Relaxed structures: P63/mcm Sc5Ge3(10-10) on P-6m2 WC(10-11)

1 cell of Sc5Ge3(10-10) on 4 of WC(10-11), with [0001] along [1-210]; the film is strained by −1.3% and −4.4% in the plane and +1.5% along its normal. The learned potential PET-MAD placed the film on the substrate, for up to three pairs of terminations. DFT then relaxed up to 6 Å on each side of the interface, with the rest of the substrate held and the rest of the film rigid, and the same atoms of each slab alone.

The interface (28 C, 12 Ge, 20 Sc and 28 W atoms), relaxed in r2SCAN+rVV10:
88
Lattice="-5.8098 0 0 0 -7.5774 0 0 0 40.32" pbc="T T F"
C -2.908 -4.632 7.393
C -0.003 -4.632 7.393
C -4.36 -0.844 7.393
C -1.455 -0.844 7.393
W -4.355 -6.181 7.679
W -1.45 -6.181 7.679
W -5.808 -2.392 7.679
W -2.903 -2.392 7.679
C -2.905 -6.72 9.235
C -0.001 -6.72 9.235
C -4.358 -2.931 9.235
C -1.453 -2.931 9.235
W -2.906 -4.554 9.528
W -0.001 -4.554 9.528
W -4.358 -0.765 9.528
W -1.453 -0.765 9.528
C -4.359 -5.065 11.131
C -1.454 -5.065 11.131
C -2.906 -1.276 11.131
C -0.001 -1.276 11.131
W -2.905 -6.676 11.435
W 0 -6.676 11.435
W -4.357 -2.887 11.435
W -1.452 -2.887 11.435
C -4.357 -7.184 13.014
C -1.453 -7.184 13.014
C -2.905 -3.395 13.014
C 0 -3.395 13.014
W -4.357 -5.011 13.327
W -1.453 -5.011 13.327
W -2.905 -1.223 13.327
W 0 -1.223 13.327
C -2.905 -5.518 14.905
C 0 -5.515 14.892
C -4.356 -1.729 14.903
C -1.454 -1.729 14.903
W -4.353 -7.131 15.201
W -1.456 -7.131 15.201
W -2.905 -3.342 15.203
W 0 -3.341 15.204
C 0 -0.061 16.721
C -4.344 -3.847 16.769
C -1.466 -3.847 16.769
C -2.905 -0.064 16.806
W -2.905 -5.476 17.118
W 0 -5.459 17.077
W -4.343 -1.681 17.11
W -1.466 -1.681 17.11
C -4.337 -5.946 18.712
C -1.473 -5.946 18.712
C -2.905 -2.233 18.735
C 0 -2.118 18.658
W 0 -7.5 18.812
W -4.429 -3.822 18.917
W -1.381 -3.822 18.917
W -2.905 -0.068 19.029
Sc -2.905 -2.944 21.039
Sc -0.001 -1.267 20.954
Sc -4.349 -5.979 21.097
Sc -1.461 -5.978 21.097
Ge 0 -3.732 21.526
Ge -2.905 -0.547 21.855
Ge -0.001 -7.38 23.302
Ge -2.906 -4.446 23.312
Sc -4.353 -2.099 23.732
Sc -1.458 -2.1 23.731
Sc -0.001 -4.957 24.249
Sc -2.905 -6.827 24.346
Sc -2.906 -4.128 26.016
Ge -0.001 -2.908 26.017
Ge -2.904 -1.339 26.017
Sc -0.001 -0.119 26.017
Sc -2.905 -6.841 27.699
Sc 0 -4.984 27.699
Sc -4.355 -2.123 28.317
Sc -1.452 -2.122 28.322
Ge -5.807 -7.399 28.724
Ge -2.903 -4.425 28.72
Ge -5.806 -3.603 30.268
Ge -2.903 -0.643 30.272
Sc -4.357 -5.912 30.638
Sc -1.453 -5.911 30.638
Sc -2.905 -3.068 31.235
Sc -0.002 -1.18 31.236
Ge -0.006 -6.822 32.931
Ge -2.901 -5.006 32.925
Sc -5.806 -4.145 32.989
Sc -2.92 -0.102 32.995

The strained slab of P63/mcm Sc5Ge3(10-10) alone (12 Ge and 20 Sc atoms), relaxed in r2SCAN+rVV10:
32
Lattice="-5.8098 0 0 0 -7.5774 0 0 0 25.6" pbc="T T F"
Sc -2.909 -3.275 6.718
Sc -0.004 -1.166 6.718
Sc -4.361 -6.01 7.271
Sc -1.456 -6.009 7.274
Ge -0.002 -3.664 7.474
Ge -2.908 -0.777 7.474
Ge -0.003 -7.482 9.187
Ge -2.909 -4.536 9.187
Sc -4.361 -2.22 9.524
Sc -1.456 -2.221 9.523
Sc -2.909 -6.965 10.18
Sc -0.003 -5.053 10.179
Sc -2.909 -4.225 11.875
Ge -0.004 -3.005 11.876
Ge -2.908 -1.435 11.876
Sc -0.004 -0.215 11.876
Sc -2.908 -6.937 13.557
Sc -0.003 -5.081 13.558
Sc -4.359 -2.22 14.176
Sc -1.456 -2.219 14.181
Ge 0 -7.496 14.583
Ge -2.906 -4.521 14.579
Ge 0 -3.699 16.126
Ge -2.906 -0.74 16.131
Sc -4.36 -6.009 16.497
Sc -1.456 -6.007 16.497
Sc -2.909 -3.165 17.094
Sc -0.006 -1.277 17.095
Ge -0.009 -6.919 18.79
Ge -2.904 -5.102 18.784
Sc 0 -4.241 18.848
Sc -2.923 -0.199 18.854

The interface (28 C, 12 Ge, 20 Sc and 28 W atoms), relaxed in r2SCAN+rVV10:
88
Lattice="-5.8098 0 0 0 -7.5774 0 0 0 40.32" pbc="T T F"
C -2.908 -4.632 7.286
C -0.003 -4.632 7.286
C -4.36 -0.844 7.286
C -1.455 -0.844 7.286
W -4.355 -6.181 7.572
W -1.45 -6.181 7.572
W -5.808 -2.392 7.572
W -2.903 -2.392 7.572
C -2.905 -6.72 9.129
C -0.001 -6.72 9.129
C -4.358 -2.931 9.129
C -1.453 -2.931 9.129
W -2.906 -4.554 9.421
W -0.001 -4.554 9.421
W -4.358 -0.765 9.421
W -1.453 -0.765 9.421
C -4.359 -5.065 11.024
C -1.454 -5.065 11.024
C -2.906 -1.276 11.024
C -0.001 -1.276 11.024
W -2.905 -6.676 11.328
W 0 -6.676 11.328
W -4.357 -2.887 11.328
W -1.452 -2.887 11.328
C -4.357 -7.184 12.907
C -1.453 -7.184 12.907
C -2.905 -3.395 12.907
C 0 -3.395 12.907
W -4.357 -5.011 13.221
W -1.453 -5.011 13.221
W -2.905 -1.223 13.221
W 0 -1.223 13.221
C -2.905 -5.522 14.794
C 0 -5.522 14.794
C -4.357 -1.726 14.796
C -1.452 -1.721 14.795
W -4.357 -7.135 15.107
W -1.452 -7.133 15.101
W -5.808 -3.344 15.085
W -2.906 -3.344 15.085
C -1.452 -3.851 16.618
C -4.357 -3.836 16.634
C -5.806 -0.059 16.704
C -2.909 -0.059 16.704
W -5.805 -5.479 16.994
W -2.909 -5.479 16.994
W -4.357 -1.671 17.008
W -1.452 -1.671 16.993
C -1.452 -5.961 18.513
C -4.357 -5.965 18.643
C -2.903 -2.173 18.585
C -0.002 -2.173 18.585
W -1.452 -3.766 18.724
W -4.357 -3.81 18.754
W -2.871 -0.018 18.882
W -0.034 -0.018 18.882
Ge -1.453 -5.278 20.708
Sc -2.886 -2.75 21.019
Sc -0.019 -2.749 21.018
Ge -4.357 -0.52 20.985
Sc -4.358 -5.525 21.162
Sc -1.453 -0.001 21.883
Sc -1.452 -4.918 23.449
Ge -4.359 -3.758 23.37
Ge -1.451 -2.165 23.45
Sc -4.358 -0.964 23.52
Sc -4.357 -5.811 25.059
Sc -1.452 -0.106 25.15
Sc -2.905 -2.959 25.747
Sc 0 -2.959 25.751
Ge -1.453 -5.259 26.176
Ge -4.357 -0.658 26.175
Ge -4.357 -4.447 27.662
Ge -1.454 -1.47 27.66
Sc -2.905 -6.747 28.087
Sc 0 -6.748 28.089
Sc -1.458 -3.876 28.693
Sc -4.359 -2.041 28.692
Ge -1.455 -5.906 30.373
Sc -4.362 -4.747 30.374
Sc -1.455 -1.17 30.372
Ge -4.36 -0.013 30.375
Sc -1.458 -3.862 32.214
Sc -4.364 -2.059 32.22
Sc -2.906 -6.751 32.635
Sc -0.001 -6.746 32.63
Ge -4.356 -4.557 33.076
Ge -1.449 -1.365 33.075

The strained slab of P63/mcm Sc5Ge3(10-10) alone (12 Ge and 20 Sc atoms), relaxed in r2SCAN+rVV10:
32
Lattice="-5.8098 0 0 0 -7.5774 0 0 0 25.6" pbc="T T F"
Ge -1.454 -5.353 6.613
Ge -4.36 -0.961 6.613
Sc -5.807 -3.161 7.083
Sc -2.902 -3.153 7.081
Sc -4.348 -6.026 7.514
Sc -1.444 -0.288 7.514
Sc -1.448 -5.179 9.32
Ge -4.353 -3.975 9.344
Ge -1.448 -2.339 9.344
Sc -4.354 -1.135 9.32
Sc -4.353 -6.012 11.005
Sc -1.449 -0.301 11.005
Sc -5.805 -3.157 11.633
Sc -2.9 -3.157 11.629
Ge -1.448 -5.457 12.059
Ge -4.352 -0.856 12.058
Ge -4.352 -4.645 13.544
Ge -1.449 -1.668 13.543
Sc -5.804 -6.946 13.972
Sc -2.9 -6.945 13.97
Sc -1.453 -4.074 14.575
Sc -4.354 -2.239 14.575
Ge -1.45 -6.104 16.255
Sc -4.358 -4.945 16.256
Sc -1.45 -1.368 16.255
Ge -4.356 -0.211 16.257
Sc -1.453 -4.06 18.096
Sc -4.359 -2.257 18.102
Sc -5.806 -6.944 18.513
Sc -2.901 -6.949 18.517
Ge -4.351 -4.755 18.958
Ge -1.444 -1.563 18.958

The interface (28 C, 12 Ge, 20 Sc and 28 W atoms), relaxed in r2SCAN+rVV10:
88
Lattice="-5.8098 0 0 0 -7.5774 0 0 0 40.32" pbc="T T F"
C -2.908 -4.632 7.379
C -0.003 -4.632 7.379
C -4.36 -0.844 7.379
C -1.455 -0.844 7.379
W -4.355 -6.181 7.665
W -1.45 -6.181 7.665
W -5.808 -2.392 7.665
W -2.903 -2.392 7.665
C -2.905 -6.72 9.222
C -0.001 -6.72 9.222
C -4.358 -2.931 9.222
C -1.453 -2.931 9.222
W -2.906 -4.554 9.514
W -0.001 -4.554 9.514
W -4.358 -0.765 9.514
W -1.453 -0.765 9.514
C -4.359 -5.065 11.117
C -1.454 -5.065 11.117
C -2.906 -1.276 11.117
C -0.001 -1.276 11.117
W -2.905 -6.676 11.421
W 0 -6.676 11.421
W -4.357 -2.887 11.421
W -1.452 -2.887 11.421
C -4.357 -7.184 13
C -1.453 -7.184 13
C -2.905 -3.395 13
C 0 -3.395 13
W -4.357 -5.011 13.313
W -1.453 -5.011 13.313
W -2.905 -1.223 13.313
W 0 -1.223 13.313
C -2.905 -5.52 14.89
C 0 -5.522 14.889
C -4.357 -1.728 14.887
C -1.452 -1.728 14.887
W -4.358 -7.129 15.189
W -1.452 -7.129 15.189
W -2.905 -3.341 15.186
W 0 -3.342 15.185
C -4.364 -3.851 16.754
C -1.445 -3.851 16.754
C -2.905 -0.067 16.781
C 0 -0.043 16.776
W -2.905 -5.475 17.086
W 0 -5.457 17.089
W -4.366 -1.674 17.084
W -1.444 -1.675 17.084
C -2.905 -2.217 18.56
C -4.296 -5.974 18.678
C -1.514 -5.974 18.679
C 0 -2.118 18.682
W 0 -7.501 18.885
W -4.349 -3.799 18.889
W -1.46 -3.799 18.889
W -2.905 -0.066 18.928
Sc -2.905 -5.574 20.717
Ge -2.905 -2.601 20.764
Sc 0 -1.869 20.911
Ge -5.808 -4.601 20.983
Sc -5.806 -6.565 22.627
Sc -2.901 -0.763 22.592
Sc -4.354 -3.655 23.173
Sc -1.454 -3.665 23.172
Ge -2.908 -5.954 23.572
Ge -0.004 -1.368 23.618
Ge -5.805 -5.134 25.098
Ge -2.899 -2.162 25.08
Sc -4.351 -7.435 25.526
Sc -1.458 -7.425 25.526
Sc -2.906 -4.577 26.142
Sc -0.001 -2.721 26.141
Ge -2.904 -6.652 27.823
Sc -0.001 -5.433 27.823
Sc -2.905 -1.865 27.822
Ge -0.001 -0.645 27.823
Sc -2.908 -4.589 29.482
Sc 0 -2.709 29.483
Sc -4.356 -7.438 30.126
Sc -1.452 -7.435 30.128
Ge -5.805 -5.131 30.508
Ge -2.903 -2.167 30.505
Ge -2.903 -5.976 32.191
Ge -5.809 -1.323 32.19
Sc -1.449 -3.651 32.389
Sc -4.356 -3.648 32.395
Sc 0 -6.39 32.953
Sc -2.904 -0.908 32.951

The strained slab of P63/mcm Sc5Ge3(10-10) alone (12 Ge and 20 Sc atoms), relaxed in r2SCAN+rVV10:
32
Lattice="-5.8098 0 0 0 -7.5774 0 0 0 25.6" pbc="T T F"
Sc -2.912 -5.312 6.713
Sc 0 -1.941 6.714
Ge -0.005 -4.592 6.782
Ge -2.907 -2.661 6.782
Sc -0.002 -6.46 8.543
Sc -2.909 -0.793 8.543
Sc -4.361 -3.627 9.094
Sc -1.456 -3.627 9.095
Ge -2.908 -5.94 9.423
Ge -0.003 -1.313 9.423
Ge -0.003 -5.105 11.009
Ge -2.908 -2.148 11.009
Sc -4.361 -7.415 11.413
Sc -1.456 -7.415 11.411
Sc -2.909 -4.554 12.043
Sc -0.004 -2.698 12.042
Ge -2.907 -6.63 13.724
Sc -0.004 -5.41 13.724
Sc -2.908 -1.843 13.723
Ge -0.004 -0.623 13.724
Sc -2.91 -4.566 15.382
Sc -0.003 -2.687 15.384
Sc -4.359 -7.416 16.027
Sc -1.454 -7.413 16.028
Ge -5.808 -5.109 16.409
Ge -2.905 -2.144 16.406
Ge -2.905 -5.953 18.092
Ge -0.002 -1.301 18.09
Sc -4.359 -3.626 18.296
Sc -1.452 -3.629 18.29
Sc -0.003 -6.368 18.854
Sc -2.907 -0.885 18.852
